Relaxed surfaces of ZnCTi3 (Pm-3m)

Miller indices refer to the conventional cell with roughly a = 4.1 Å. A slab's termination, or an adsorbate's site, needn't be the most stable one. Unless it was free, the lattice is the bulk crystal's, which may come from another functional.

A (100) slab (2 C, 6 Ti and 2 Zn atoms), relaxed in RPBE with the first 5 atoms held:
10
Lattice="4.1974 0 0 0 4.1974 0 0 0 20.9961" pbc="T T F"
Ti 2.099 2.099 6.194
Zn 0 0 6.357
Ti 2.099 0 8.199
Ti 0 2.099 8.199
C 2.099 2.099 8.199
Zn 0 0 10.304
Ti 2.099 2.099 10.285
Ti 2.099 0 12.274
Ti 0 2.099 12.274
C 2.099 2.099 12.549

A (100) slab (2 C, 6 Ti and 2 Zn atoms), relaxed in RPBE with the first 5 atoms held:
10
Lattice="4.1974 0 0 0 4.1974 0 0 0 20.9961" pbc="T T F"
C 2.099 2.099 5.938
Ti 2.099 0 6.216
Ti 0 2.099 6.216
Zn 0 0 8.199
Ti 2.099 2.099 8.199
Ti 2.099 0 10.321
Ti 0 2.099 10.321
C 2.099 2.099 10.268
Zn 0 0 12.146
Ti 2.099 2.099 12.288

A (100) slab with H added as an adsorbate (4 C, 1 H, 12 Ti and 4 Zn atoms), relaxed in RPBE with the first 10 atoms held:
21
Lattice="4.1974 4.1974 0 -4.1974 4.1974 0 0 0 20.9961" pbc="T T F"
Ti -2.099 2.099 6.194
Ti 2.099 2.099 6.194
Zn 0 0 6.357
Zn 0 4.197 6.357
C -2.099 2.099 8.199
Ti 0 2.099 8.199
C 2.099 2.099 8.199
Ti -2.099 4.197 8.199
Ti 2.099 4.197 8.199
Ti 0 6.296 8.199
Zn 0 0.002 10.243
Zn 0 4.196 10.301
Ti -2.097 6.297 10.29
Ti 2.097 6.297 10.29
Ti 0 2.13 12.275
Ti -2.087 4.199 12.273
Ti 2.087 4.199 12.273
Ti 0 6.265 12.275
C -2.099 2.1 12.552
C 2.099 2.1 12.552
H 0 0.009 12.881

A (100) slab with CH3 added as an adsorbate (5 C, 3 H, 12 Ti and 4 Zn atoms), relaxed in RPBE with the first 10 atoms held:
24
Lattice="4.1974 4.1974 0 -4.1974 4.1974 0 0 0 20.9961" pbc="T T F"
Ti -2.099 2.099 6.194
Ti 2.099 2.099 6.194
Zn 0 0 6.357
Zn 0 4.197 6.357
C -2.099 2.099 8.199
Ti 0 2.099 8.199
C 2.099 2.099 8.199
Ti -2.099 4.197 8.199
Ti 2.099 4.197 8.199
Ti 0 6.296 8.199
Zn 4.195 4.197 10.248
Ti 2.088 2.122 10.295
Zn 0.027 4.197 10.264
Ti 2.088 6.273 10.295
Ti -1.818 4.197 12.222
Ti -0.029 1.821 12.349
Ti -0.029 6.573 12.349
Ti 1.879 4.197 12.406
C 2.06 2.063 12.516
C 2.06 6.331 12.516
C 3.619 4.197 13.983
H -0.018 0.867 14.41
H -0.018 7.528 14.41
H 2.661 4.197 14.557

A (100) slab (4 C, 12 Ti and 4 Zn atoms), relaxed in RPBE with the first 10 atoms held:
20
Lattice="4.1974 4.1974 0 -4.1974 4.1974 0 0 0 20.9961" pbc="T T F"
Ti -2.099 2.099 6.194
Ti 2.099 2.099 6.194
Zn 0 0 6.357
Zn 0 4.197 6.357
C -2.099 2.099 8.199
Ti 0 2.099 8.199
C 2.099 2.099 8.199
Ti -2.099 4.197 8.199
Ti 2.099 4.197 8.199
Ti 0 6.296 8.199
Zn 0 0 10.307
Ti -2.099 2.099 10.286
Ti 2.099 2.099 10.286
Zn 0 4.197 10.307
Ti 0 2.098 12.276
Ti -2.098 4.197 12.276
Ti 2.098 4.197 12.276
Ti 0 6.297 12.276
C -2.099 2.099 12.548
C 2.099 2.099 12.548
